Relaxed crystal structures

MgCoSnO4 (Imma), relaxed in r2SCAN:
{"group": "Imma", "cell": {"a": 6.025, "b": 6.22, "c": 8.598}, "sites": [["Mg", "4c", 0.25, 0.25, 0.25], ["Co", "4e", 0, 0.25, 0.6388], ["Sn", "4a", 0, 0, 0], ["O", "8h", 0, 0.0192, 0.236], ["O", "8i", 0.2334, 0.25, 0.0046]]}

CuMgSbO4 (Imma), relaxed in r2SCAN:
{"group": "Imma", "cell": {"a": 6.053, "b": 6.228, "c": 8.711}, "sites": [["Mg", "4c", 0.25, 0.25, 0.25], ["Cu", "4e", 0, 0.25, 0.6481], ["Sb", "4a", 0, 0, 0], ["O", "8h", 0, 0.0246, 0.2245], ["O", "8i", 0.2235, 0.25, 0.0034]]}

MgCoAlO4 (Imma), relaxed in r2SCAN:
{"group": "Imma", "cell": {"a": 5.684, "b": 5.756, "c": 8.065}, "sites": [["Al", "4c", 0.25, 0.25, 0.25], ["Mg", "4e", 0, 0.25, 0.6295], ["Co", "4a", 0, 0, 0], ["O", "8h", 0, 0.0298, 0.2387], ["O", "8i", 0.2242, 0.25, 0.0148]]}

MgCoGaO4 (Imma), relaxed in r2SCAN:
{"group": "Imma", "cell": {"a": 5.817, "b": 5.794, "c": 8.221}, "sites": [["Ga", "4c", 0.25, 0.25, 0.25], ["Mg", "4e", 0, 0.25, 0.6287], ["Co", "4a", 0, 0, 0], ["O", "8h", 0, 0.0213, 0.234], ["O", "8i", 0.2208, 0.25, 0.009]]}

MgCoGaO4 (Imma), relaxed in r2SCAN:
{"group": "Imma", "cell": {"a": 5.714, "b": 5.783, "c": 8.16}, "sites": [["Mg", "4c", 0.25, 0.25, 0.25], ["Ga", "4e", 0, 0.25, 0.6385], ["Co", "4a", 0, 0, 0], ["O", "8h", 0, 0.0101, 0.2345], ["O", "8i", 0.2286, 0.25, -0.0015]]}

MgCoFeO4 (Imma), relaxed in r2SCAN:
{"group": "Imma", "cell": {"a": 5.796, "b": 5.774, "c": 8.224}, "sites": [["Mg", "4c", 0.25, 0.25, 0.25], ["Fe", "4e", 0, 0.25, 0.6344], ["Co", "4a", 0, 0, 0], ["O", "8h", 0, 0.0088, 0.2329], ["O", "8i", 0.2248, 0.25, 0.0005]]}

MgCoCrO4 (Imma), relaxed in r2SCAN:
{"group": "Imma", "cell": {"a": 5.794, "b": 5.805, "c": 8.225}, "sites": [["Cr", "4c", 0.25, 0.25, 0.25], ["Mg", "4e", 0, 0.25, 0.6281], ["Co", "4a", 0, 0, 0], ["O", "8h", 0, 0.0199, 0.2336], ["O", "8i", 0.221, 0.25, 0.0094]]}

MgCrVO4 (Imma), relaxed in r2SCAN:
{"group": "Imma", "cell": {"a": 5.942, "b": 5.865, "c": 8.395}, "sites": [["Cr", "4c", 0.25, 0.25, 0.25], ["Mg", "4e", 0, 0.25, 0.6233], ["V", "4a", 0, 0, 0], ["O", "8h", 0, 0.0229, 0.2422], ["O", "8i", 0.2303, 0.25, 0.0116]]}

MgCrMoO4 (C2), relaxed in r2SCAN:
{"group": "C2", "cell": {"a": 8.259, "b": 8.709, "c": 5.739, "beta": 132.39}, "sites": [["Mg", "2a", 0, 0, 0], ["Mg", "2b", 0, 0.2407, 0.5], ["Cr", "4c", 0.2448, 0.8587, 0.7419], ["Mo", "4c", 0.0021, 0.6139, 0.2211], ["O", "4c", 0.0052, 0.8547, 0.2726], ["O", "4c", 0.0082, 0.3713, 0.7836], ["O", "4c", 0.2334, 0.0894, 0.745], ["O", "4c", 0.2336, 0.6297, 0.7281]]}

MgNiGeO4 (Imma), relaxed in r2SCAN:
{"group": "Imma", "cell": {"a": 5.849, "b": 5.798, "c": 8.227}, "sites": [["Mg", "4c", 0.25, 0.25, 0.25], ["Ge", "4e", 0, 0.25, 0.6277], ["Ni", "4a", 0, 0, 0], ["O", "8h", 0, 0.0014, 0.2494], ["O", "8i", 0.2518, 0.25, -0.0013]]}

MgCoCrO4 (P4122), relaxed in r2SCAN:
{"group": "P4_122", "cell": {"a": 5.808, "c": 8.191}, "sites": [["Cr", "4a", 0, 0.2522, 0], ["Co", "4b", 0.5, 0.2534, 0], ["Mg", "4c", 0.2534, 0.2534, 0.375], ["O", "8d", 0.0263, 0.2569, 0.7579], ["O", "8d", 0.2567, 0.476, 0.9841]]}
